Relaxed crystal structures

CuGa (P213), relaxed in r2SCAN:
{"group": "P2_13", "cell": {"a": 4.775}, "sites": [["Cu", "4a", 0.105, 0.105, 0.105], ["Ga", "4a", 0.4018, 0.4018, 0.4018]]}

AuGa (P213), relaxed in r2SCAN:
{"group": "P2_13", "cell": {"a": 5.336}, "sites": [["Au", "4a", 0.0138, 0.0138, 0.0138], ["Ga", "4a", 0.484, 0.484, 0.484]]}

HgZn (P213), relaxed in r2SCAN:
{"group": "P2_13", "cell": {"a": 5.357}, "sites": [["Hg", "4a", 0.0876, 0.0876, 0.0876], ["Zn", "4a", 0.4004, 0.4004, 0.4004]]}

MgZn (P213), relaxed in r2SCAN:
{"group": "P2_13", "cell": {"a": 5.251}, "sites": [["Mg", "4a", 0.0987, 0.0987, 0.0987], ["Zn", "4a", 0.4012, 0.4012, 0.4012]]}

InSn (P213), relaxed in r2SCAN:
{"group": "P2_13", "cell": {"a": 6.068}, "sites": [["In", "4a", 0.0237, 0.0237, 0.0237], ["Sn", "4a", 0.4768, 0.4768, 0.4768]]}

SnSb (Fm-3m), relaxed in PBEsol:
{"group": "Fm-3m", "cell": {"a": 6.086}, "sites": [["Sn", "4a", 0, 0, 0], ["Sb", "4b", 0.5, 0.5, 0.5]]}

CuZn (P213), relaxed in PBEsol:
{"group": "P2_13", "cell": {"a": 4.659}, "sites": [["Cu", "4a", 0.102, 0.102, 0.102], ["Zn", "4a", 0.4032, 0.4032, 0.4032]]}

AgAl (P213), relaxed in r2SCAN:
{"group": "P2_13", "cell": {"a": 5.101}, "sites": [["Ag", "4a", 0.0995, 0.0995, 0.0995], ["Al", "4a", 0.3991, 0.3991, 0.3991]]}
